Relaxed structures: K(110) on Al-ended V2AlC(0001) (211 MAX structure)

The metal film is strained to fit the substrate, and the learned potential PET-MAD placed it. DFT then relaxed the substrate's upper half and the film's two nearest planes, with the rest of the film rigid.

The strained film alone (24 K atoms), relaxed in r2SCAN+rVV10:
24
Lattice="-4.3199 7.4824 0 -8.6399 -9.9765 0 0 0 36.5007" pbc="T T F"
K -8.389 -4.847 19.582
K -5.456 -1.521 19.593
K -10.413 -1.005 19.613
K -2.602 1.778 19.619
K -7.514 2.297 19.591
K -4.68 5.592 19.588
K -5.794 -4.998 23.435
K -2.92 -1.654 23.444
K -8.686 -8.304 23.457
K -10.852 -4.561 23.459
K -7.947 -1.26 23.463
K -5.088 2.08 23.467
K -8.333 -4.804 27.29
K -5.453 -1.479 27.29
K -10.493 -1.063 27.29
K -2.573 1.847 27.29
K -7.613 2.262 27.29
K -4.733 5.588 27.29
K -8.693 -8.338 31.038
K -5.813 -5.012 31.038
K -10.853 -4.597 31.038
K -2.933 -1.687 31.038
K -7.973 -1.271 31.038
K -5.093 2.054 31.038

The substrate's slab alone (30 Al, 30 C and 60 V atoms), relaxed in r2SCAN+rVV10:
120
Lattice="-4.3199 7.4824 0 -8.6399 -9.9765 0 0 0 36.5007" pbc="T T F"
V -8.642 -8.311 5.5
V -10.082 -5.817 5.5
V -7.202 -5.817 5.5
V -11.522 -3.323 5.5
V -8.642 -3.323 5.5
V -5.762 -3.323 5.5
V -2.882 -3.323 5.5
V -10.082 -0.829 5.5
V -7.202 -0.829 5.5
V -4.322 -0.829 5.5
V -1.442 -0.829 5.5
V -8.642 1.665 5.5
V -5.762 1.665 5.5
V -2.882 1.665 5.5
V -4.322 4.159 5.5
C -7.202 -7.48 6.545
C -8.642 -4.986 6.545
C -5.762 -4.986 6.545
C -10.082 -2.492 6.545
C -7.202 -2.492 6.545
C -4.322 -2.492 6.545
C -8.642 0.002 6.545
C -5.762 0.002 6.545
C -2.882 0.002 6.545
C -0.002 0.002 6.545
C -7.202 2.496 6.545
C -4.322 2.496 6.545
C -1.442 2.496 6.545
C -5.762 4.99 6.545
C -2.882 4.99 6.545
V -8.642 -6.65 7.695
V -5.762 -6.649 7.695
V -10.082 -4.155 7.695
V -7.202 -4.155 7.695
V -4.322 -4.155 7.695
V -11.522 -1.661 7.695
V -8.642 -1.661 7.695
V -5.762 -1.661 7.695
V -2.882 -1.661 7.695
V -7.202 0.833 7.695
V -4.322 0.833 7.695
V -1.442 0.833 7.695
V -5.762 3.327 7.695
V -2.882 3.327 7.695
V -4.322 5.821 7.695
Al -8.64 -8.314 9.853
Al -10.08 -5.82 9.853
Al -7.2 -5.82 9.853
Al -11.52 -3.325 9.853
Al -8.64 -3.325 9.853
Al -5.76 -3.325 9.853
Al -2.88 -3.325 9.853
Al -10.08 -0.831 9.853
Al -7.2 -0.831 9.853
Al -4.32 -0.831 9.853
Al -1.44 -0.831 9.853
Al -8.64 1.663 9.853
Al -5.76 1.663 9.853
Al -2.88 1.663 9.853
Al -4.32 4.157 9.853
V -8.64 -6.651 12.003
V -5.76 -6.651 12.003
V -10.08 -4.157 12.003
V -7.2 -4.157 12.003
V -4.32 -4.157 12.003
V -11.52 -1.663 12.003
V -8.64 -1.663 12.003
V -5.76 -1.663 12.003
V -2.88 -1.663 12.003
V -7.2 0.831 12.003
V -4.32 0.831 12.003
V -1.44 0.831 12.003
V -5.76 3.326 12.003
V -2.88 3.326 12.003
V -4.32 5.82 12.003
C -7.2 -7.482 13.129
C -8.64 -4.988 13.129
C -5.76 -4.988 13.129
C -10.08 -2.494 13.129
C -7.2 -2.494 13.129
C -4.32 -2.494 13.129
C -8.64 0 13.129
C -5.76 0 13.129
C -2.88 0 13.129
C 0 0 13.129
C -7.2 2.494 13.129
C -4.32 2.494 13.129
C -1.44 2.494 13.129
C -5.76 4.988 13.129
C -2.88 4.988 13.129
V -8.64 -8.314 14.257
V -10.08 -5.82 14.257
V -7.2 -5.82 14.257
V -11.52 -3.326 14.257
V -8.64 -3.326 14.257
V -5.76 -3.326 14.257
V -2.88 -3.326 14.257
V -10.08 -0.832 14.257
V -7.2 -0.832 14.257
V -4.32 -0.832 14.257
V -1.44 -0.832 14.257
V -8.64 1.663 14.257
V -5.76 1.663 14.257
V -2.88 1.663 14.257
V -4.32 4.157 14.257
Al -8.639 -6.65 16.409
Al -5.759 -6.65 16.409
Al -10.079 -4.156 16.409
Al -7.199 -4.156 16.409
Al -4.319 -4.156 16.409
Al -11.519 -1.662 16.409
Al -8.639 -1.662 16.409
Al -5.759 -1.662 16.409
Al -2.879 -1.662 16.409
Al -7.199 0.832 16.409
Al -4.319 0.832 16.409
Al -1.439 0.832 16.409
Al -5.759 3.327 16.409
Al -2.879 3.327 16.409
Al -4.319 5.821 16.409

The strained film alone (24 K atoms), relaxed in r2SCAN+rVV10:
24
Lattice="-4.3199 7.4824 0 -8.6399 -9.9765 0 0 0 36.5007" pbc="T T F"
K -8.308 -4.779 18.514
K -5.428 -1.454 18.514
K -10.468 -1.038 18.514
K -2.548 1.872 18.514
K -7.588 2.288 18.514
K -4.708 5.613 18.514
K -8.687 -8.313 22.388
K -5.807 -4.988 22.388
K -10.847 -4.572 22.388
K -2.927 -1.662 22.388
K -7.967 -1.247 22.388
K -5.087 2.079 22.388
K -8.323 -4.784 26.175
K -5.443 -1.459 26.175
K -10.482 -1.043 26.175
K -2.563 1.867 26.175
K -7.603 2.282 26.175
K -4.723 5.608 26.175
K -8.683 -8.318 29.924
K -5.803 -4.992 29.924
K -10.843 -4.577 29.924
K -2.923 -1.667 29.924
K -7.963 -1.251 29.924
K -5.083 2.074 29.924
